Relaxed structures: Pbcn FeAl3Si2(001) on Pm-3m BaSnO3(110)

2 cells of FeAl3Si2(001) on 3 of BaSnO3(110), with [100] along [1-10]; the film is strained by +2.9% and −3.0% in the plane and +0.4% along its normal. The learned potential PET-MAD placed the film on the substrate, for up to three pairs of terminations. DFT then relaxed up to 6 Å on each side of the interface, with the rest of the substrate held and the rest of the film rigid, and the same atoms of each slab alone.

The interface (36 Al, 21 Ba, 12 Fe, 63 O, 24 Si and 21 Sn atoms), relaxed in r2SCAN+rVV10:
177
Lattice="0 5.8312 0 -12.3698 0 0 0 0 48" pbc="T T F"
O -10.307 4.471 7.078
O -6.184 4.471 7.078
O -2.061 4.471 7.078
Ba -8.245 5.684 8.087
Ba -4.122 5.684 8.087
Ba 0.001 5.684 8.087
O -8.245 2.621 8.231
O -4.122 2.621 8.231
O 0.001 2.621 8.231
Sn -10.307 2.974 8.328
Sn -6.183 2.974 8.328
Sn -2.06 2.974 8.328
O -10.308 1.304 9.526
O -6.185 1.304 9.526
O -2.061 1.304 9.526
O -10.312 4.23 9.899
O -6.188 4.23 9.899
O -2.065 4.23 9.899
O -8.247 0.017 11.158
O -4.124 0.017 11.158
O -0.001 0.017 11.158
Ba -8.249 2.889 11.209
Ba -4.126 2.889 11.209
Ba -0.003 2.889 11.209
Sn -10.309 5.826 11.162
Sn -6.185 5.826 11.162
Sn -2.062 5.826 11.162
O -10.308 1.458 12.631
O -6.185 1.458 12.631
O -2.062 1.458 12.631
O -10.308 4.373 12.631
O -6.185 4.373 12.631
O -2.062 4.373 12.631
Ba -8.246 0 14.088
Ba -4.123 0 14.088
Ba 0 0 14.088
Sn -10.308 2.916 14.088
O -8.246 2.916 14.088
Sn -6.185 2.916 14.088
O -4.123 2.916 14.088
Sn -2.062 2.916 14.088
O 0 2.916 14.088
O -10.308 1.458 15.546
O -6.185 1.458 15.546
O -2.062 1.458 15.546
O -10.308 4.373 15.546
O -6.185 4.373 15.546
O -2.062 4.373 15.546
Sn -10.308 0 17.004
O -8.246 0 17.004
Sn -6.185 0 17.004
O -4.123 0 17.004
Sn -2.062 0 17.004
O 0 0 17.004
Ba -8.246 2.916 17.004
Ba -4.123 2.916 17.004
Ba 0 2.916 17.004
O -10.308 1.458 18.462
O -6.185 1.458 18.462
O -2.062 1.458 18.462
O -10.308 4.373 18.462
O -6.185 4.373 18.462
O -2.062 4.373 18.462
Ba -8.246 0 19.92
Ba -4.123 0 19.92
Ba 0 0 19.92
Sn -10.308 2.916 19.92
O -8.246 2.916 19.92
Sn -6.185 2.916 19.92
O -4.123 2.916 19.92
Sn -2.062 2.916 19.92
O 0 2.916 19.92
O -10.308 1.458 21.378
O -6.185 1.458 21.378
O -2.062 1.458 21.378
O -10.308 4.373 21.378
O -6.185 4.373 21.378
O -2.062 4.373 21.378
Ba -8.255 2.885 22.709
O -4.099 0.003 22.833
O -0.029 0.014 22.815
Ba -4.082 2.944 22.81
Ba -0.03 2.942 22.786
Sn -10.322 5.81 22.822
Sn -6.167 5.816 22.829
Sn -2.059 0.037 22.868
O -8.233 5.774 22.884
O -10.32 1.449 24.221
O -6.137 1.482 24.283
O -2.047 1.538 24.326
O -10.545 4.442 24.373
O -5.993 4.429 24.376
O -2.022 4.431 24.566
O -8.291 3.231 25.253
Ba -12.364 0.256 25.62
Ba -8.231 5.777 25.636
Ba -4.125 0.213 25.665
Sn -10.211 2.883 25.764
Sn -6.37 2.9 25.767
Sn -2.021 3.154 26.205
O -4.053 3.549 26.62
O -0.169 3.96 26.884
O -9.935 4.943 27.649
O -5.977 5.441 27.568
O -2.616 5.648 27.754
Al -5.105 3.935 28.051
Al -11.421 4.089 28.225
Al -8.473 1.967 28.273
Al -2.064 1.392 28.35
Al -6.077 0.321 29.227
Al -9.114 5.063 29.271
Al -2.853 4.988 29.425
Al -12.236 0.432 29.637
Si -4.189 2.033 29.808
Si -10.4 2.168 29.813
Si -7.209 3.332 29.859
Si -1.108 3.289 29.981
Fe -5.067 4.096 30.505
Fe -8.197 1.233 30.569
Fe -11.346 4.125 30.617
Fe -2.018 1.244 30.7
Si -10.241 0.226 31.409
Si -4.094 0.214 31.439
Si -7.147 5.167 31.42
Al -9.126 3.406 31.636
Si -1.052 5.128 31.573
Al -6.021 1.953 31.65
Al -3.006 3.345 31.694
Al -12.212 2 31.782
Al -8.32 1.267 32.926
Al -5.247 4.143 32.921
Al -2.162 1.244 32.984
Al -11.382 4.167 32.96
Al -10.573 0.455 34.211
Al -4.388 0.455 34.211
Al -7.451 4.956 34.221
Al -1.266 4.956 34.221
Si -6.29 2.196 34.41
Si -0.105 2.196 34.41
Si -9.361 3.212 34.394
Si -3.176 3.212 34.394
Fe -8.37 1.247 35.293
Fe -2.185 1.247 35.293
Fe -11.466 4.163 35.296
Fe -5.281 4.163 35.296
Si -6.268 0.297 36.194
Si -0.083 0.297 36.194
Si -9.383 5.109 36.183
Si -3.198 5.109 36.183
Al -10.541 2.042 36.368
Al -4.356 2.042 36.368
Al -7.487 3.373 36.379
Al -1.302 3.373 36.379
Al -8.312 1.224 37.636
Al -2.127 1.224 37.636
Al -11.417 4.158 37.639
Al -5.232 4.158 37.639
Al -12.212 0.49 38.887
Al -6.027 0.49 38.887
Al -9.128 4.91 38.887
Al -2.943 4.91 38.887
Si -10.301 2.222 39.068
Si -4.116 2.222 39.068
Si -7.216 3.172 39.069
Si -1.031 3.172 39.069
Fe -8.195 1.202 39.963
Fe -2.01 1.202 39.963
Fe -11.289 4.196 39.963
Fe -5.104 4.196 39.963
Si -10.323 0.35 40.739
Si -4.138 0.35 40.739
Si -7.222 5.048 40.735
Si -1.037 5.048 40.735
Al -12.195 2.123 41.025
Al -6.01 2.123 41.025
Al -9.103 3.272 41.028
Al -2.918 3.272 41.028

The strained slab of Pbcn FeAl3Si2(001) alone (36 Al, 12 Fe and 24 Si atoms), relaxed in r2SCAN+rVV10:
72
Lattice="0 5.8312 0 -12.3698 0 0 0 0 25.92" pbc="T T F"
Al -8.255 1.671 6.528
Al -2.063 1.665 6.528
Al -11.337 3.782 6.529
Al -5.156 3.789 6.528
Al -12.171 0.376 7.773
Al -5.987 0.379 7.772
Al -9.077 5.084 7.772
Al -2.892 5.083 7.773
Si -10.314 2.113 8.148
Si -4.128 2.115 8.141
Si -7.22 3.345 8.139
Si -1.035 3.345 8.138
Fe -8.197 1.311 8.997
Fe -2.012 1.311 8.997
Fe -11.288 4.149 8.997
Fe -5.103 4.15 8.996
Si -10.265 0.27 9.837
Si -4.08 0.271 9.836
Si -7.169 5.19 9.837
Si -0.985 5.19 9.838
Al -12.214 2.036 10.027
Al -6.027 2.037 10.027
Al -9.113 3.426 10.024
Al -2.93 3.425 10.023
Al -8.294 1.29 11.314
Al -2.111 1.29 11.314
Al -11.378 4.163 11.316
Al -5.193 4.163 11.316
Al -10.569 0.49 12.575
Al -4.384 0.49 12.575
Al -7.446 4.991 12.585
Al -1.262 4.991 12.585
Si -6.285 2.231 12.774
Si -0.1 2.231 12.774
Si -9.357 3.246 12.758
Si -3.172 3.246 12.758
Fe -8.365 1.282 13.657
Fe -2.18 1.282 13.657
Fe -11.461 4.198 13.659
Fe -5.277 4.198 13.659
Si -9.378 5.144 14.547
Si -3.193 5.144 14.547
Si -6.263 0.332 14.557
Si -0.078 0.332 14.557
Al -10.536 2.077 14.732
Al -4.351 2.077 14.732
Al -7.482 3.408 14.743
Al -1.298 3.408 14.743
Al -8.307 1.259 16
Al -2.122 1.259 16
Al -11.413 4.193 16.003
Al -5.228 4.193 16.003
Al -12.207 0.525 17.251
Al -6.022 0.525 17.251
Al -9.123 4.945 17.251
Al -2.938 4.945 17.251
Si -10.296 2.257 17.432
Si -4.111 2.257 17.432
Si -7.212 3.207 17.433
Si -1.027 3.207 17.433
Fe -8.19 1.237 18.327
Fe -2.005 1.237 18.327
Fe -11.284 4.231 18.327
Fe -5.099 4.231 18.327
Si -10.318 0.385 19.102
Si -4.133 0.385 19.102
Si -7.218 5.083 19.099
Si -1.033 5.083 19.099
Al -12.19 2.158 19.389
Al -6.005 2.158 19.389
Al -9.098 3.307 19.392
Al -2.913 3.307 19.392

The interface (36 Al, 21 Ba, 12 Fe, 63 O, 24 Si and 21 Sn atoms), relaxed in r2SCAN+rVV10:
177
Lattice="0 5.8312 0 -12.3698 0 0 0 0 50.4" pbc="T T F"
O -10.307 4.471 7.639
O -6.184 4.471 7.639
O -2.061 4.471 7.639
Ba -8.245 5.684 8.647
Ba -4.122 5.684 8.647
Ba 0.001 5.684 8.647
O -8.245 2.621 8.791
O -4.122 2.621 8.791
O 0.001 2.621 8.791
Sn -10.307 2.974 8.888
Sn -6.183 2.974 8.888
Sn -2.06 2.974 8.888
O -10.308 1.304 10.086
O -6.185 1.304 10.086
O -2.061 1.304 10.086
O -10.312 4.23 10.459
O -6.188 4.23 10.459
O -2.065 4.23 10.459
O -8.247 0.017 11.718
O -4.124 0.017 11.718
O -0.001 0.017 11.718
Sn -10.309 5.826 11.722
Sn -6.185 5.826 11.722
Sn -2.062 5.826 11.722
Ba -8.249 2.889 11.769
Ba -4.126 2.889 11.769
Ba -0.003 2.889 11.769
O -10.308 1.458 13.191
O -6.185 1.458 13.191
O -2.062 1.458 13.191
O -10.308 4.373 13.191
O -6.185 4.373 13.191
O -2.062 4.373 13.191
Ba -8.246 0 14.649
Ba -4.123 0 14.649
Ba 0 0 14.649
Sn -10.308 2.916 14.649
O -8.246 2.916 14.649
Sn -6.185 2.916 14.649
O -4.123 2.916 14.649
Sn -2.062 2.916 14.649
O 0 2.916 14.649
O -10.308 1.458 16.107
O -6.185 1.458 16.107
O -2.062 1.458 16.107
O -10.308 4.373 16.107
O -6.185 4.373 16.107
O -2.062 4.373 16.107
Sn -10.308 0 17.564
O -8.246 0 17.564
Sn -6.185 0 17.564
O -4.123 0 17.564
Sn -2.062 0 17.564
O 0 0 17.564
Ba -8.246 2.916 17.564
Ba -4.123 2.916 17.564
Ba 0 2.916 17.564
O -10.308 1.458 19.022
O -6.185 1.458 19.022
O -2.062 1.458 19.022
O -10.308 4.373 19.022
O -6.185 4.373 19.022
O -2.062 4.373 19.022
Ba -8.246 0 20.48
Ba -4.123 0 20.48
Ba 0 0 20.48
Sn -10.308 2.916 20.48
O -8.246 2.916 20.48
Sn -6.185 2.916 20.48
O -4.123 2.916 20.48
Sn -2.062 2.916 20.48
O 0 2.916 20.48
O -10.308 1.458 21.938
O -6.185 1.458 21.938
O -2.062 1.458 21.938
O -10.308 4.373 21.938
O -6.185 4.373 21.938
O -2.062 4.373 21.938
O -12.357 0.025 23.343
Ba -8.24 2.912 23.338
Ba -4.092 2.897 23.317
Ba -0.025 2.932 23.307
Sn -10.311 0.026 23.369
Sn -6.194 5.811 23.399
Sn -2.046 5.822 23.41
O -8.265 0.035 23.452
O -4.117 5.768 23.518
O -10.37 1.511 24.891
O -2.012 1.456 24.877
O -6.365 4.411 24.942
O -10.387 4.467 24.937
O -6.154 1.358 24.96
O -1.842 4.419 24.978
O -4.134 3.176 25.911
Ba -12.34 0.165 26.161
O -8.263 2.774 26.246
Ba -8.246 0.012 26.336
Sn -6.137 2.885 26.29
Sn -10.186 3.021 26.292
Ba -4.152 5.83 26.301
Sn -2.179 2.92 26.429
O -11.966 2.643 27.088
O -10.256 4.379 27.984
O -6.412 5.215 28.129
O -0.692 4.998 28.264
Al -11.939 3.658 28.593
Al -6 3.583 28.81
Al -9.632 4.598 29.721
Al -6.669 0.042 29.807
Al -0.601 5.729 29.865
Al -3.471 4.511 30.03
Si -10.949 1.487 30.247
Si -7.902 2.709 30.227
Si -4.707 1.563 30.332
Si -1.662 2.675 30.331
Fe -8.777 0.708 31.003
Fe -11.886 3.532 31
Fe -2.609 0.732 31.082
Fe -5.648 3.609 31.079
Si -7.724 4.609 31.83
Si -10.85 5.473 31.845
Si -1.556 4.594 31.913
Al -9.723 2.835 32.019
Si -4.719 5.561 31.959
Al -0.384 1.422 32.136
Al -6.638 1.503 32.105
Al -3.522 2.847 32.165
Al -8.895 0.689 33.337
Al -2.682 0.696 33.38
Al -11.948 3.602 33.356
Al -5.815 3.617 33.384
Al -8.036 4.396 34.624
Al -1.851 4.396 34.624
Al -11.098 5.727 34.633
Al -4.913 5.727 34.633
Si -6.824 1.639 34.807
Si -0.639 1.639 34.807
Si -9.937 2.656 34.822
Si -3.752 2.656 34.822
Fe -8.928 0.688 35.708
Fe -2.744 0.688 35.708
Fe -12.017 3.604 35.705
Fe -5.832 3.604 35.705
Si -9.915 4.554 36.606
Si -3.73 4.554 36.606
Si -6.845 5.574 36.595
Si -0.66 5.574 36.595
Al -11.134 1.478 36.792
Al -4.949 1.478 36.792
Al -8.003 2.809 36.78
Al -1.818 2.809 36.78
Al -11.953 3.638 38.037
Al -5.768 3.638 38.037
Al -8.867 0.693 38.068
Al -2.682 0.693 38.068
Al -9.664 4.342 39.312
Al -3.479 4.342 39.312
Al -6.583 5.744 39.348
Al -0.398 5.744 39.348
Si -10.854 1.68 39.506
Si -4.669 1.68 39.506
Si -7.734 2.642 39.539
Si -1.549 2.642 39.539
Fe -11.832 3.619 40.332
Fe -5.647 3.619 40.332
Fe -8.749 0.668 40.396
Fe -2.564 0.668 40.396
Si -10.812 5.649 41.178
Si -4.628 5.649 41.178
Si -7.824 4.548 41.253
Si -1.639 4.548 41.253
Al -6.608 1.528 41.539
Al -0.423 1.528 41.539
Al -9.658 2.698 41.527
Al -3.473 2.698 41.527
Al -11.956 3.922 42.747
Al -5.771 3.922 42.747

The strained slab of Pbcn FeAl3Si2(001) alone (36 Al, 12 Fe and 24 Si atoms), relaxed in r2SCAN+rVV10:
72
Lattice="0 5.8312 0 -12.3698 0 0 0 0 28" pbc="T T F"
Al -12.002 3.287 6.932
Al -5.817 3.287 6.932
Al -9.666 4.564 8.207
Al -3.481 4.564 8.207
Al -6.634 5.72 8.215
Al -0.449 5.72 8.215
Si -10.866 1.566 8.51
Si -4.681 1.566 8.51
Si -7.867 2.717 8.464
Si -1.682 2.717 8.464
Fe -8.78 0.744 9.315
Fe -2.595 0.744 9.315
Fe -11.866 3.638 9.347
Fe -5.681 3.638 9.347
Si -7.766 4.59 10.18
Si -1.581 4.59 10.18
Si -10.869 5.573 10.206
Si -4.684 5.573 10.206
Al -6.617 1.53 10.363
Al -0.433 1.53 10.363
Al -9.714 2.855 10.383
Al -3.529 2.855 10.383
Al -8.858 0.728 11.65
Al -2.674 0.728 11.65
Al -11.972 3.622 11.66
Al -5.787 3.622 11.66
Al -8.048 4.419 12.916
Al -1.863 4.419 12.916
Al -11.11 5.749 12.926
Al -4.926 5.749 12.926
Si -6.836 1.662 13.1
Si -0.651 1.662 13.1
Si -9.949 2.678 13.115
Si -3.764 2.678 13.115
Fe -8.941 0.711 14.001
Fe -2.756 0.711 14.001
Fe -12.029 3.627 13.998
Fe -5.844 3.627 13.998
Si -9.927 4.577 14.899
Si -3.742 4.577 14.899
Si -6.857 5.596 14.888
Si -0.672 5.596 14.888
Al -11.146 1.501 15.085
Al -4.962 1.501 15.085
Al -8.015 2.832 15.073
Al -1.831 2.832 15.073
Al -11.965 3.661 16.329
Al -5.78 3.661 16.329
Al -8.879 0.716 16.36
Al -2.694 0.716 16.36
Al -9.676 4.365 17.605
Al -3.491 4.365 17.605
Al -6.595 5.766 17.641
Al -0.41 5.766 17.641
Si -10.866 1.703 17.799
Si -4.681 1.703 17.799
Si -7.746 2.664 17.832
Si -1.561 2.664 17.832
Fe -11.844 3.642 18.625
Fe -5.659 3.642 18.625
Fe -8.761 0.69 18.689
Fe -2.576 0.69 18.689
Si -7.836 4.57 19.546
Si -1.651 4.57 19.546
Si -10.825 5.672 19.471
Si -4.64 5.672 19.471
Al -6.62 1.551 19.831
Al -0.435 1.551 19.831
Al -9.67 2.72 19.82
Al -3.485 2.72 19.82
Al -11.968 3.945 21.04
Al -5.783 3.945 21.04

The interface (36 Al, 21 Ba, 12 Fe, 63 O, 24 Si and 21 Sn atoms), relaxed in r2SCAN+rVV10:
177
Lattice="0 5.8312 0 -12.3698 0 0 0 0 48" pbc="T T F"
O -10.307 4.471 6.759
O -6.184 4.471 6.759
O -2.061 4.471 6.759
Ba -8.245 5.684 7.767
Ba -4.122 5.684 7.767
Ba 0.001 5.684 7.767
O -8.245 2.621 7.911
O -4.122 2.621 7.911
O 0.001 2.621 7.911
Sn -10.307 2.974 8.008
Sn -6.183 2.974 8.008
Sn -2.06 2.974 8.008
O -10.308 1.304 9.206
O -6.185 1.304 9.206
O -2.061 1.304 9.206
O -10.312 4.23 9.579
O -6.188 4.23 9.579
O -2.065 4.23 9.579
O -8.247 0.017 10.838
O -4.124 0.017 10.838
O -0.001 0.017 10.838
Sn -10.309 5.826 10.842
Sn -6.185 5.826 10.842
Sn -2.062 5.826 10.842
Ba -8.249 2.889 10.889
Ba -4.126 2.889 10.889
Ba -0.003 2.889 10.889
O -10.308 1.458 12.311
O -6.185 1.458 12.311
O -2.062 1.458 12.311
O -10.308 4.373 12.311
O -6.185 4.373 12.311
O -2.062 4.373 12.311
Ba -8.246 0 13.769
Ba -4.123 0 13.769
Ba 0 0 13.769
Sn -10.308 2.916 13.769
O -8.246 2.916 13.769
Sn -6.185 2.916 13.769
O -4.123 2.916 13.769
Sn -2.062 2.916 13.769
O 0 2.916 13.769
O -10.308 1.458 15.226
O -6.185 1.458 15.226
O -2.062 1.458 15.226
O -10.308 4.373 15.226
O -6.185 4.373 15.226
O -2.062 4.373 15.226
Sn -10.308 0 16.684
O -8.246 0 16.684
Sn -6.185 0 16.684
O -4.123 0 16.684
Sn -2.062 0 16.684
O 0 0 16.684
Ba -8.246 2.916 16.684
Ba -4.123 2.916 16.684
Ba 0 2.916 16.684
O -10.308 1.458 18.142
O -6.185 1.458 18.142
O -2.062 1.458 18.142
O -10.308 4.373 18.142
O -6.185 4.373 18.142
O -2.062 4.373 18.142
Ba -8.246 0 19.6
Ba -4.123 0 19.6
Ba 0 0 19.6
Sn -10.308 2.916 19.6
O -8.246 2.916 19.6
Sn -6.185 2.916 19.6
O -4.123 2.916 19.6
Sn -2.062 2.916 19.6
O 0 2.916 19.6
O -10.308 1.458 21.058
O -6.185 1.458 21.058
O -2.062 1.458 21.058
O -10.308 4.373 21.058
O -6.185 4.373 21.058
O -2.062 4.373 21.058
O -12.362 0.013 22.49
Sn -10.325 0.002 22.498
O -8.281 0.037 22.523
Ba -8.217 2.913 22.473
Ba -4.16 2.908 22.453
Ba -0.004 2.901 22.455
Sn -6.182 5.824 22.513
Sn -2.04 5.821 22.527
O -4.09 5.772 22.59
O -6.341 4.356 23.937
O -6.117 1.411 23.995
O -1.971 1.435 24.03
O -10.425 4.35 24.02
O -10.437 1.412 24.086
O -1.797 4.403 24.109
O -4.16 3.274 25.049
O -8.237 2.808 25.221
Ba -8.222 0.032 25.253
Ba -4.196 0.07 25.373
Ba -12.283 5.781 25.387
Sn -2.226 2.906 25.482
Sn -10.169 2.96 25.484
Sn -6.158 2.993 25.516
O -12.044 2.696 26.166
O -6.242 4.987 26.654
O -10.018 4.489 26.913
O -1.159 0.845 27.6
Al -12.241 2.381 27.95
Al -6.009 2.224 28.102
Si -6.61 5.399 28.232
Al -2.594 1.856 28.254
Al -8.591 1.621 28.428
Si -9.537 4.752 28.494
Si -0.415 5.654 28.802
Si -3.379 4.722 28.914
Fe -10.735 0.729 29.399
Fe -4.506 0.736 29.379
Fe -7.675 3.678 29.447
Fe -1.449 3.756 29.455
Si -9.763 2.753 30.279
Al -5.54 4.426 30.328
Si -6.668 1.684 30.409
Si -0.363 1.809 30.372
Si -3.62 2.746 30.364
Al -11.544 4.372 30.485
Al -8.482 5.803 30.551
Al -2.25 0.181 30.678
Al -10.775 0.736 31.746
Al -4.682 0.684 31.741
Al -7.714 3.655 31.761
Al -1.546 3.698 31.772
Al -6.867 1.56 33.043
Al -0.659 1.565 33.024
Al -9.953 2.844 33.028
Al -3.785 2.83 33.029
Si -11.863 4.612 33.214
Si -5.678 4.612 33.214
Si -8.791 5.628 33.229
Si -2.606 5.628 33.229
Fe -10.871 0.745 34.112
Fe -4.686 0.745 34.112
Fe -7.782 3.66 34.115
Fe -1.597 3.66 34.115
Si -8.769 1.695 35.013
Si -2.584 1.695 35.013
Si -11.884 2.714 35.002
Si -5.699 2.714 35.002
Al -9.988 4.45 35.199
Al -3.803 4.45 35.199
Al -6.857 5.781 35.187
Al -0.672 5.781 35.187
Al -10.805 0.782 36.455
Al -4.62 0.782 36.455
Al -7.728 3.65 36.459
Al -1.543 3.65 36.459
Al -8.511 1.479 37.723
Al -2.326 1.479 37.723
Al -11.612 2.939 37.719
Al -5.427 2.939 37.719
Si -9.678 4.681 37.926
Si -3.493 4.681 37.926
Si -6.578 5.574 37.924
Si -0.393 5.574 37.924
Fe -10.687 0.785 38.79
Fe -4.502 0.785 38.79
Fe -7.592 3.636 38.79
Fe -1.407 3.636 38.79
Si -6.617 1.626 39.573
Si -0.432 1.626 39.573
Si -9.705 2.797 39.558
Si -3.52 2.797 39.558
Al -11.607 4.556 39.991
Al -5.422 4.556 39.991
Al -8.513 5.699 39.995
Al -2.329 5.699 39.995
Al -10.8 1.214 41.24
Al -4.615 1.214 41.24
Al -7.71 3.219 41.242
Al -1.525 3.219 41.242

The strained slab of Pbcn FeAl3Si2(001) alone (36 Al, 12 Fe and 24 Si atoms), relaxed in r2SCAN+rVV10:
72
Lattice="0 5.8312 0 -12.3698 0 0 0 0 25.92" pbc="T T F"
Al -8.551 1.645 6.516
Al -2.366 1.645 6.517
Al -11.643 2.716 6.516
Al -5.458 2.716 6.516
Si -9.765 4.514 6.818
Si -3.58 4.514 6.818
Si -6.675 5.678 6.818
Si -0.49 5.678 6.818
Fe -10.729 0.685 7.607
Fe -4.545 0.685 7.607
Fe -7.637 3.676 7.61
Fe -1.452 3.676 7.61
Si -6.641 1.703 8.489
Si -0.456 1.703 8.489
Si -9.732 2.658 8.49
Si -3.547 2.658 8.49
Al -11.657 4.411 8.639
Al -5.473 4.411 8.639
Al -8.566 5.782 8.643
Al -2.381 5.782 8.643
Al -10.832 0.707 9.916
Al -4.647 0.707 9.916
Al -7.737 3.658 9.92
Al -1.552 3.658 9.92
Al -6.887 1.528 11.162
Al -0.702 1.528 11.162
Al -9.967 2.817 11.171
Al -3.783 2.817 11.171
Si -11.882 4.582 11.361
Si -5.697 4.582 11.361
Si -8.81 5.598 11.376
Si -2.625 5.598 11.376
Fe -10.89 0.716 12.26
Fe -4.705 0.716 12.26
Fe -7.801 3.63 12.262
Fe -1.617 3.63 12.262
Si -11.903 2.685 13.15
Si -5.718 2.685 13.15
Si -8.788 1.666 13.16
Si -2.603 1.666 13.16
Al -10.007 4.421 13.346
Al -3.822 4.421 13.346
Al -6.876 5.752 13.335
Al -0.691 5.752 13.335
Al -10.824 0.753 14.602
Al -4.639 0.753 14.602
Al -7.747 3.62 14.606
Al -1.562 3.62 14.606
Al -8.53 1.45 15.871
Al -2.345 1.45 15.871
Al -11.631 2.909 15.866
Al -5.446 2.909 15.866
Si -9.697 4.651 16.073
Si -3.512 4.651 16.073
Si -6.597 5.544 16.071
Si -0.412 5.544 16.071
Fe -10.706 0.756 16.937
Fe -4.521 0.756 16.937
Fe -7.611 3.607 16.938
Fe -1.426 3.607 16.938
Si -6.636 1.597 17.721
Si -0.451 1.597 17.721
Si -9.724 2.768 17.705
Si -3.539 2.768 17.705
Al -11.626 4.526 18.138
Al -5.441 4.526 18.138
Al -8.532 5.67 18.143
Al -2.348 5.67 18.143
Al -10.819 1.185 19.388
Al -4.634 1.185 19.388
Al -7.729 3.189 19.389
Al -1.544 3.189 19.389
